Relaxed structures: In0.5Ga0.5As/AlAs on In0.49Ga0.51As(001)

Each layer is strained to the substrate's lattice, and an alloy is one quasirandom cell.

Bulk In0.5Ga0.5As, strained in its (001) plane (16 As, 8 Ga and 8 In atoms), relaxed in r2SCAN+rVV10:
32
Lattice="8.2929 0 0 0 8.2929 0 0 0 11.7408" pbc="T T T"
Ga 4.178 4.177 0.68
Ga 8.255 4.184 0.666
Ga 4.185 8.255 0.693
In 8.259 8.259 0.683
As 2.069 4.149 1.974
As 2.182 0.004 2.087
As 6.217 4.248 2.089
As 6.113 8.188 2.203
In 2.116 2.115 3.617
In 6.183 2.108 3.623
In 2.108 6.184 3.611
Ga 6.179 6.179 3.611
As 8.184 6.218 5.014
As 0.005 2.068 5.137
As 4.252 6.113 5.136
As 4.148 2.182 5.259
Ga 4.186 4.187 6.662
In 8.258 4.184 6.65
In 4.183 8.257 6.662
In 8.251 8.25 6.657
As 2.178 4.254 8.071
As 6.118 4.15 8.183
As 2.069 8.184 8.187
As 6.218 0.004 8.299
In 2.107 2.108 9.59
Ga 6.181 2.111 9.606
Ga 2.112 6.181 9.582
Ga 6.188 6.188 9.594
As 0.003 6.117 10.9
As 8.187 2.178 11.006
As 4.15 6.216 11.008
As 4.25 2.07 11.114

A superlattice of the two layers (24 Al, 48 As, 12 Ga and 12 In atoms), relaxed in r2SCAN:
96
Lattice="8.2929 0 0 0 8.2929 0 0 0 33.996" pbc="T T T"
Ga 4.159 4.163 0.68
Ga 8.272 4.166 0.679
Ga 4.163 8.274 0.7
In 8.271 8.28 0.743
As 2.071 4.15 2.007
As 2.191 0.004 2.135
As 6.212 4.223 2.084
As 6.096 8.204 2.213
In 2.108 6.18 3.646
Ga 6.173 6.172 3.603
In 2.121 2.121 3.651
In 6.18 2.109 3.653
As 8.171 6.216 5.028
As 0.005 2.067 5.163
As 4.261 6.111 5.155
As 4.151 2.184 5.291
Ga 4.192 4.191 6.687
In 8.256 4.185 6.673
In 8.246 8.245 6.68
In 4.186 8.255 6.685
As 2.181 4.254 8.092
As 6.119 4.151 8.21
As 2.07 8.182 8.21
As 6.217 0.006 8.329
In 2.11 2.109 9.615
Ga 6.18 2.115 9.637
Ga 2.116 6.178 9.606
Ga 6.189 6.188 9.621
As 0.005 6.11 10.919
As 8.189 2.19 11.031
As 4.153 6.214 11.041
As 4.25 2.073 11.152
Ga 8.253 4.191 12.445
In 8.261 8.259 12.422
Ga 4.179 4.181 12.468
Ga 4.19 8.252 12.47
As 2.165 0 13.836
As 2.065 4.153 13.76
As 6.221 4.261 13.887
As 6.14 8.179 13.962
In 2.091 2.098 15.375
In 6.205 2.093 15.38
In 2.088 6.201 15.382
Ga 6.203 6.201 15.417
As 0.002 2.075 16.949
As 4.232 6.202 16.904
As 8.206 6.217 16.871
As 4.147 2.087 16.984
Al 4.163 4.161 18.296
Al 8.276 4.161 18.263
Al 4.163 8.276 18.268
Al 8.276 8.277 18.257
As 2.065 4.166 19.624
As 2.07 8.271 19.612
As 6.223 8.289 19.648
As 6.228 4.149 19.661
Al 2.07 2.071 20.972
Al 6.223 2.071 21.009
Al 2.07 6.221 21.007
Al 6.223 6.221 21.016
As 0.009 2.071 22.361
As 4.138 2.072 22.356
As 0.003 6.221 22.376
As 4.144 6.22 22.371
Al 0.003 0.002 23.731
Al 4.143 0.002 23.729
Al 0.003 4.143 23.732
Al 4.143 4.143 23.73
As 2.072 0 25.095
As 6.221 0.002 25.091
As 2.073 4.145 25.099
As 6.22 4.144 25.095
Al 2.071 2.07 26.459
Al 6.222 2.07 26.459
Al 2.071 6.222 26.46
Al 6.222 6.222 26.459
As 0.001 2.071 27.827
As 4.146 2.065 27.816
As 0.002 6.222 27.832
As 4.145 6.228 27.82
Al 0.002 0.003 29.2
Al 4.144 0.003 29.197
Al 0.003 4.143 29.193
Al 4.144 4.143 29.162
As 2.091 4.138 30.543
As 6.202 4.144 30.529
As 2.073 0.009 30.576
As 6.219 0.003 30.562
Al 2.087 2.088 31.945
Al 6.206 2.088 31.912
Al 2.086 6.206 31.909
Al 6.206 6.206 31.901
As 8.289 6.141 33.218
As 4.166 2.069 33.319
As 8.275 2.156 33.253
As 4.149 6.222 33.283
